Relaxed crystal structures

Li2TiO3 (C2/m), relaxed in r2SCAN:
{"group": "C2/m", "cell": {"a": 5.062, "b": 8.734, "c": 5.071, "beta": 109.84}, "sites": [["Ti", "4g", 0, 0.1677, 0], ["Li", "2b", 0, 0.5, 0], ["Li", "2c", 0, 0, 0.5], ["Li", "4h", 0, 0.6598, 0.5], ["O", "4i", 0.2208, 0, 0.2319], ["O", "8j", 0.2547, 0.322, 0.227]]}

LiBO2 (Pna21), relaxed in r2SCAN:
{"group": "Pna2_1", "cell": {"a": 4.477, "b": 5.87, "c": 4.363}, "sites": [["B", "4a", 0.059, 0.1249, 0], ["Li", "4a", 0.0672, 0.623, -0.016], ["O", "4a", 0.0347, 0.0812, 0.3346], ["O", "4a", 0.122, 0.6713, 0.421]]}

Li2Be2O3 (Pnnm), relaxed in r2SCAN:
{"group": "Pnnm", "cell": {"a": 8.506, "b": 4.281, "c": 2.791}, "sites": [["O", "2a", 0, 0, 0], ["O", "4g", 0.3123, 0.118, 0], ["Be", "4g", 0.1744, 0.8372, 0], ["Li", "4g", 0.5498, 0.2367, 0]]}

LiBO2 (P41212), relaxed in r2SCAN:
{"group": "P4_12_12", "cell": {"a": 4.423, "c": 5.923}, "sites": [["B", "4a", 0.1899, 0.1899, 0], ["Li", "4a", 0.7977, 0.7977, 0], ["O", "8b", 0.3586, 0.2703, 0.7958]]}

LiBO2 (I-42d), relaxed in PBEsol:
{"group": "I-42d", "cell": {"a": 4.185, "c": 6.531}, "sites": [["B", "4a", 0, 0, 0], ["Li", "4b", 0, 0, 0.5], ["O", "8d", 0.159, 0.25, 0.125]]}
